Relaxed surfaces of Tb2GaTc3 (P63/mmc)

Miller indices refer to the conventional cell with roughly a = 5.3 Å, c = 9.0 Å. A slab's termination, or an adsorbate's site, needn't be the most stable one. Unless it was free, the lattice is the bulk crystal's, which may come from another functional.

A (0001) slab (4 Ga, 8 Tb and 12 Tc atoms), relaxed in RPBE:
24
Lattice="5.3701 0 0 0 9.3013 0 0 0 24.5231" pbc="T T F"
Ga 0 9.294 7.777
Tb 2.685 7.743 8.297
Tb 0 3.102 8.353
Tc 0 7.704 9.947
Tc 1.354 0.807 9.964
Tc 4.016 0.807 9.964
Tc 2.685 3.087 10.022
Tc 1.334 5.414 10.006
Tc 4.036 5.414 10.006
Tb 2.685 7.735 11.617
Tb 0 3.121 11.658
Ga 2.685 4.658 12.265
Ga 0 9.294 12.258
Tb 2.685 1.53 12.865
Tb 0 6.217 12.906
Tc 0 1.563 14.501
Tc 1.351 8.538 14.517
Tc 4.019 8.538 14.517
Tc 1.331 3.843 14.56
Tc 4.039 3.843 14.56
Tc 2.685 6.248 14.576
Tb 2.685 1.549 16.17
Tb 0 6.209 16.226
Ga 2.685 4.658 16.746

A (0001) slab with N added as an adsorbate (4 Ga, 1 N, 8 Tb and 12 Tc atoms), relaxed in RPBE with the first 15 atoms held:
25
Lattice="5.3701 0 0 0 9.3013 0 0 0 24.5231" pbc="T T F"
Ga 0 9.294 6.527
Tb 2.685 7.743 7.047
Tb 0 3.102 7.103
Tc 1.354 0.807 8.714
Tc 4.016 0.807 8.714
Tc 0 7.704 8.697
Tc 2.685 3.087 8.772
Tc 1.334 5.414 8.756
Tc 4.036 5.414 8.756
Tb 0 3.121 10.408
Tb 2.685 7.735 10.367
Ga 2.685 4.658 11.015
Ga 0 9.294 11.008
Tb 2.685 1.53 11.615
Tb 0 6.217 11.656
Tc 0.001 1.599 13.239
Tc 4.081 8.54 13.241
Tc 1.266 8.565 13.235
Tc 1.363 3.81 13.352
Tc 4.03 3.809 13.353
Tc 2.701 6.191 13.372
N 2.646 8.047 14.576
Tb 2.691 1.27 14.959
Tb 0.044 6.171 14.969
Ga 2.71 4.51 15.541

A (0001) slab with N added as an adsorbate (4 Ga, 1 N, 8 Tb and 12 Tc atoms), relaxed in RPBE with the first 15 atoms held:
25
Lattice="5.3701 0 0 0 9.3013 0 0 0 24.5231" pbc="T T F"
Ga 0 9.294 6.527
Tb 2.685 7.743 7.047
Tb 0 3.102 7.103
Tc 1.354 0.807 8.714
Tc 4.016 0.807 8.714
Tc 0 7.704 8.697
Tc 2.685 3.087 8.772
Tc 1.334 5.414 8.756
Tc 4.036 5.414 8.756
Tb 0 3.121 10.408
Tb 2.685 7.735 10.367
Ga 2.685 4.658 11.015
Ga 0 9.294 11.008
Tb 2.685 1.53 11.615
Tb 0 6.217 11.656
Tc 5.311 1.422 13.223
Tc 1.409 4.003 13.322
Tc 2.711 6.308 13.328
Tc 3.971 8.536 13.268
Tc 1.355 8.552 13.26
Tc 4.096 3.928 13.381
N 0.217 2.822 14.532
Tb 2.358 1.764 14.975
Tb 0.046 6.408 14.995
Ga 2.746 4.866 15.531

A (0001) slab with N added as an adsorbate (4 Ga, 1 N, 8 Tb and 12 Tc atoms), relaxed in RPBE with the first 15 atoms held:
25
Lattice="5.3701 0 0 0 9.3013 0 0 0 24.5231" pbc="T T F"
Ga 0 9.294 6.527
Tb 2.685 7.743 7.047
Tb 0 3.102 7.103
Tc 1.354 0.807 8.714
Tc 4.016 0.807 8.714
Tc 0 7.704 8.697
Tc 2.685 3.087 8.772
Tc 1.334 5.414 8.756
Tc 4.036 5.414 8.756
Tb 0 3.121 10.408
Tb 2.685 7.735 10.367
Ga 2.685 4.658 11.015
Ga 0 9.294 11.008
Tb 2.685 1.53 11.615
Tb 0 6.217 11.656
Tc 1.503 8.437 13.15
Tc 5.228 1.597 13.279
Tc 1.285 3.925 13.338
Tc 4.026 3.855 13.349
Tc 2.662 6.177 13.324
Tc 4.024 8.621 13.273
N 0.334 9.16 14.603
Tb 2.182 1.399 14.974
Tb 5.358 6.646 15.013
Ga 2.614 4.681 15.532

A (0001) slab with O added as an adsorbate (4 Ga, 1 O, 8 Tb and 12 Tc atoms), relaxed in RPBE with the first 15 atoms held:
25
Lattice="5.3701 0 0 0 9.3013 0 0 0 24.5231" pbc="T T F"
Ga 0 9.294 6.527
Tb 2.685 7.743 7.047
Tb 0 3.102 7.103
Tc 1.354 0.807 8.714
Tc 4.016 0.807 8.714
Tc 0 7.704 8.697
Tc 2.685 3.087 8.772
Tc 1.334 5.414 8.756
Tc 4.036 5.414 8.756
Tb 0 3.121 10.408
Tb 2.685 7.735 10.367
Ga 2.685 4.658 11.015
Ga 0 9.294 11.008
Tb 2.685 1.53 11.615
Tb 0 6.217 11.656
Tc 0 1.587 13.217
Tc 1.259 8.542 13.241
Tc 4.111 8.542 13.241
Tc 1.355 3.79 13.332
Tc 4.015 3.79 13.332
Tc 2.685 6.177 13.4
O 2.685 8.081 14.656
Tb 2.685 1.294 14.919
Tb 0 6.037 14.975
Ga 2.685 4.462 15.532

A (0001) slab with O added as an adsorbate (4 Ga, 1 O, 8 Tb and 12 Tc atoms), relaxed in RPBE with the first 15 atoms held:
25
Lattice="5.3701 0 0 0 9.3013 0 0 0 24.5231" pbc="T T F"
Ga 0 9.294 6.527
Tb 2.685 7.743 7.047
Tb 0 3.102 7.103
Tc 1.354 0.807 8.714
Tc 4.016 0.807 8.714
Tc 0 7.704 8.697
Tc 2.685 3.087 8.772
Tc 1.334 5.414 8.756
Tc 4.036 5.414 8.756
Tb 0 3.121 10.408
Tb 2.685 7.735 10.367
Ga 2.685 4.658 11.015
Ga 0 9.294 11.008
Tb 2.685 1.53 11.615
Tb 0 6.217 11.656
Tc 1.463 8.477 13.098
Tc 5.349 1.532 13.209
Tc 4.078 8.572 13.2
Tc 1.181 3.714 13.295
Tc 3.881 3.913 13.327
Tc 2.754 6.207 13.284
Tb 2.294 1.063 15.226
Ga 2.523 4.658 15.458
Tb 0.527 7.222 15.457
O 1.384 8.871 16.382

A (0001) slab with O added as an adsorbate (4 Ga, 1 O, 8 Tb and 12 Tc atoms), relaxed in RPBE with the first 15 atoms held:
25
Lattice="5.3701 0 0 0 9.3013 0 0 0 24.5231" pbc="T T F"
Ga 0 9.294 6.527
Tb 2.685 7.743 7.047
Tb 0 3.102 7.103
Tc 1.354 0.807 8.714
Tc 4.016 0.807 8.714
Tc 0 7.704 8.697
Tc 2.685 3.087 8.772
Tc 1.334 5.414 8.756
Tc 4.036 5.414 8.756
Tb 0 3.121 10.408
Tb 2.685 7.735 10.367
Ga 2.685 4.658 11.015
Ga 0 9.294 11.008
Tb 2.685 1.53 11.615
Tb 0 6.217 11.656
Tc 5.321 1.678 13.238
Tc 1.293 3.875 13.291
Tc 4.019 3.882 13.293
Tc 2.665 6.207 13.309
Tc 1.492 8.442 13.277
Tc 4.038 8.636 13.295
Tb 2.612 1.634 14.907
O 0.146 8.441 14.851
Tb 5.349 6.297 15.068
Ga 2.64 4.679 15.483
